Relaxed point defects in Sr2OCl2 (Ibam)

Each is one defect in a periodic cell, named by the atoms that it adds and removes. Nearby atoms may have rearranged, and its site needn't be the most stable one. Unless it was free, the lattice is the bulk crystal's, which may come from another functional.

V in place of one Sr atom (Cl20O10Sr19V, charge +1, atomic moments summing to 1.8 μB), loosely relaxed in HSE06:
50
Lattice="0 -11.4173 0 3.4629 -5.7086 9.274 -10.3886 -5.7086 3.0913" pbc="T T T"
O 0.197 -11.142 1.372
O -3.572 -5.649 1.545
Cl -2.408 -13.018 2.899
Cl -6.851 -15.659 3.05
V -9.314 -16.061 3.093
Cl -9.653 -13.675 3.075
Sr -5.653 -12.702 3.143
Sr -8.319 -10.427 3.135
Sr -1.348 -10.186 3.079
Cl -4.459 -9.709 3.095
Cl -8.038 -7.535 3.102
Sr -4.964 -6.72 3.124
Sr -2.126 -4.565 3.058
Cl 0.985 -3.941 3.133
Cl -0.878 -7.288 3.169
O 0.065 -11.371 4.503
O -3.543 -5.569 4.628
O -6.975 -11.557 4.687
Cl -4.254 -13.096 6.012
Sr -1.27 -12.547 6.041
Cl -2.421 -9.687 5.981
Sr -8.858 -18.128 6.11
Sr -5.529 -10.354 6.145
Sr 1.414 -10.293 6.146
Cl -5.953 -7.402 6.101
Sr -2.114 -6.744 6.145
Cl -0.826 -15.449 6.15
Sr 2.169 -4.466 6.178
Sr -4.795 -15.964 6.32
Sr -8.262 -12.543 6.347
Cl 1.063 -7.31 6.399
Cl -7.715 -15.389 6.453
O 0.032 -11.46 7.655
O -3.427 -17.142 7.773
O -6.857 -11.407 7.834
Cl -4.266 -9.737 8.919
Sr -1.377 -10.327 9.128
Cl -7.782 -18.739 9.177
Sr -4.81 -18.323 9.244
Cl 0.877 -15.534 9.316
Cl -2.53 -13.149 9.264
Sr 1.241 -12.571 9.304
Cl 2.551 -9.796 9.339
Cl -0.876 -7.459 9.335
Sr 2.106 -6.841 9.278
Sr -2.118 -16.088 9.406
Cl -5.909 -15.375 9.415
Sr -5.411 -12.443 9.359
O -3.516 -17.295 10.884
O -6.727 -11.145 10.989

V in place of one Sr atom (Cl20O10Sr19V, atomic moments summing to 2.5 μB), relaxed in HSE06:
50
Lattice="0 -11.4173 0 3.4629 -5.7086 9.274 -10.3886 -5.7086 3.0913" pbc="T T T"
O -0.028 -11.235 1.428
O -3.422 -5.806 1.535
Cl -2.477 -13.091 2.931
V -9.703 -15.913 3.094
Cl -5.894 -15.458 3.061
Cl -9.46 -13.477 3.107
Sr -5.578 -12.586 3.111
Sr -8.318 -10.374 3.148
Sr -1.397 -10.245 3.113
Cl -4.405 -9.755 3.079
Cl -7.901 -7.509 3.093
Sr -4.864 -6.82 3.096
Sr -2.098 -4.648 3.087
Cl 0.958 -3.972 3.131
Cl -0.787 -7.375 3.159
O 0.047 -11.415 4.54
O -3.439 -5.769 4.639
O -6.933 -11.477 4.683
Sr -8.965 -18.132 6.003
Cl -2.488 -9.729 6.025
Sr -4.794 -16.013 6.146
Cl -0.915 -15.44 6.122
Cl -4.274 -13.103 6.067
Sr -1.299 -12.524 6.115
Sr 1.407 -10.313 6.124
Sr 2.078 -4.528 6.132
Sr -5.525 -10.34 6.198
Cl -6.021 -7.418 6.165
Sr -2.087 -6.816 6.225
Cl -7.73 -15.45 6.343
Sr -8.204 -12.58 6.283
Cl 0.98 -7.366 6.321
O -3.48 -17.116 7.739
O 0.038 -11.419 7.686
O -6.867 -11.419 7.818
Cl -4.249 -9.711 9.056
Sr 1.374 -12.577 9.23
Cl -7.794 -18.781 9.31
Sr -4.828 -18.272 9.263
Sr -2.2 -15.997 9.337
Cl 0.754 -15.464 9.253
Cl -2.565 -13.082 9.25
Sr -1.308 -10.339 9.29
Cl 2.543 -9.743 9.344
Cl -0.954 -7.405 9.253
Sr 1.987 -6.821 9.264
Cl -5.972 -15.35 9.394
Sr -5.48 -12.396 9.458
O -3.516 -17.192 10.861
O -6.951 -11.214 10.925

V in place of one Sr atom (Cl20O10Sr19V, charge -1, atomic moments summing to 3.1 μB), relaxed in HSE06:
50
Lattice="0 -11.4173 0 3.4629 -5.7086 9.274 -10.3886 -5.7086 3.0913" pbc="T T T"
O -0.13 -11.323 1.436
O -3.384 -5.883 1.518
Cl -2.528 -13.119 3.012
V -9.958 -15.664 3.109
Cl -5.795 -15.459 3.057
Sr -5.568 -12.579 3.128
Sr -1.369 -10.244 3.069
Cl -4.378 -9.753 3.06
Cl -7.829 -7.523 3.09
Sr -4.845 -6.846 3.09
Sr -2.093 -4.668 3.063
Cl 0.964 -3.945 3.074
Cl -9.364 -13.216 3.154
Sr -8.317 -10.371 3.184
Cl -0.774 -7.36 3.211
O 0.083 -11.405 4.522
O -3.427 -5.798 4.633
O -6.88 -11.442 4.711
Sr -8.971 -18.079 5.895
Cl -0.957 -15.441 6.019
Sr -1.285 -12.527 6.05
Cl -2.479 -9.745 6.023
Sr -4.778 -16.023 6.125
Cl -4.275 -13.111 6.099
Sr 1.445 -10.35 6.126
Cl -6.003 -7.417 6.161
Sr -2.081 -6.833 6.235
Sr 2.051 -4.546 6.196
Sr -8.195 -12.545 6.286
Sr -5.504 -10.334 6.253
Cl 0.937 -7.422 6.283
Cl -7.687 -15.421 6.383
O -3.496 -17.129 7.739
O 0.064 -11.492 7.663
O -6.873 -11.397 7.842
Cl -4.197 -9.71 9.039
Cl 0.588 -15.514 9.137
Sr 1.435 -12.662 9.21
Cl -7.746 -18.799 9.309
Sr -4.807 -18.291 9.31
Sr -2.271 -15.961 9.341
Cl -2.586 -13.055 9.261
Sr -1.241 -10.384 9.273
Cl 2.514 -9.771 9.322
Cl -1.001 -7.452 9.262
Sr 1.987 -6.839 9.269
Cl -5.923 -15.334 9.426
Sr -5.518 -12.333 9.565
O -3.5 -17.176 10.885
O -7.061 -11.286 10.93

V in place of one Sr atom (Cl20O10Sr19V, charge -2, atomic moments summing to 3.3 μB), relaxed in HSE06:
50
Lattice="0 -11.4173 0 3.4629 -5.7086 9.274 -10.3886 -5.7086 3.0913" pbc="T T T"
O -0.116 -11.287 1.408
O -3.319 -5.952 1.527
Cl -2.518 -13.134 3.036
Sr -1.339 -10.154 2.986
Cl -4.381 -9.784 3.005
Cl 0.966 -3.885 3.018
Cl -5.814 -15.493 3.054
Cl -7.83 -7.514 3.062
Sr -4.813 -6.873 3.102
Sr -2.06 -4.699 3.079
Sr -5.574 -12.603 3.179
Sr -8.321 -10.368 3.247
Cl -0.757 -7.32 3.408
Cl -9.436 -13.062 3.479
O 0.062 -11.32 4.484
O -3.422 -5.785 4.661
O -6.84 -11.418 4.751
Sr -8.951 -17.988 5.882
Cl -2.458 -9.727 5.924
Cl -0.942 -15.42 5.952
Sr -1.27 -12.506 5.986
Cl -5.969 -7.457 5.979
Cl -4.266 -13.149 6.133
Sr 1.436 -10.306 6.1
Sr -4.798 -16.081 6.179
Sr -8.204 -12.481 6.324
Sr -5.454 -10.332 6.27
Sr -2.072 -6.83 6.278
Sr 2.119 -4.442 6.252
Cl -7.655 -15.347 6.413
Cl 0.931 -7.423 6.352
O 0.101 -11.538 7.625
O -3.561 -17.227 7.801
O -6.85 -11.342 7.863
Cl -7.756 -18.637 8.896
Cl -4.02 -9.785 8.917
Cl 0.455 -15.625 9.059
Sr 1.468 -12.773 9.169
Cl -2.556 -13.076 9.282
Sr -1.149 -10.443 9.275
Cl 2.468 -9.781 9.292
Cl -1.037 -7.506 9.327
Sr 1.956 -6.856 9.314
Sr -4.855 -18.457 9.442
Sr -2.403 -15.988 9.395
Cl -5.86 -15.305 9.454
Sr -5.508 -12.298 9.587
O -7.117 -11.397 10.94
O -3.553 -17.251 10.953
V -6.701 -21.262 12.212

V in place of one Sr atom (Cl20O10Sr19V, charge -3, atomic moments summing to 2.7 μB), relaxed in HSE06:
50
Lattice="0 -11.4173 0 3.4629 -5.7086 9.274 -10.3886 -5.7086 3.0913" pbc="T T T"
O -0.135 -11.337 1.439
O -3.353 -5.875 1.504
Cl -2.548 -13.13 3.031
V -9.987 -15.687 3.108
Cl -5.774 -15.467 3.057
Cl -9.315 -13.263 3.081
Sr -5.599 -12.574 3.136
Sr -1.413 -10.255 3.068
Cl -4.413 -9.767 3.129
Cl -7.815 -7.534 3.091
Sr -4.809 -6.858 3.064
Sr -2.039 -4.682 3.051
Cl 0.954 -3.914 3.066
Sr -8.35 -10.386 3.18
Cl -0.768 -7.388 3.191
O 0.081 -11.388 4.516
O -3.404 -5.794 4.617
O -6.917 -11.452 4.728
Sr -8.955 -18.06 5.913
Sr -4.76 -16.024 6.106
Cl -0.969 -15.429 6.076
Cl -4.267 -13.099 6.118
Sr -1.272 -12.519 6.056
Sr 1.467 -10.344 6.124
Cl -2.476 -9.747 6.056
Cl -5.979 -7.416 6.112
Sr -5.51 -10.334 6.248
Sr -2.055 -6.835 6.218
Sr 2.016 -4.541 6.223
Sr -8.227 -12.529 6.334
Cl 0.935 -7.43 6.275
Cl -7.661 -15.397 6.362
O -3.497 -17.143 7.729
O 0.095 -11.5 7.659
O -6.87 -11.371 7.862
Cl -4.176 -9.696 9.058
Cl -7.761 -18.8 9.176
Cl 0.569 -15.535 9.215
Sr 1.488 -12.677 9.208
Sr -4.837 -18.281 9.3
Sr -2.279 -15.957 9.329
Cl -2.58 -13.046 9.284
Sr -1.212 -10.389 9.253
Cl 2.504 -9.74 9.306
Cl -1.03 -7.446 9.279
Sr 1.93 -6.84 9.289
Cl -5.903 -15.297 9.405
Sr -5.518 -12.312 9.585
O -3.514 -17.167 10.879
O -7.098 -11.319 10.945
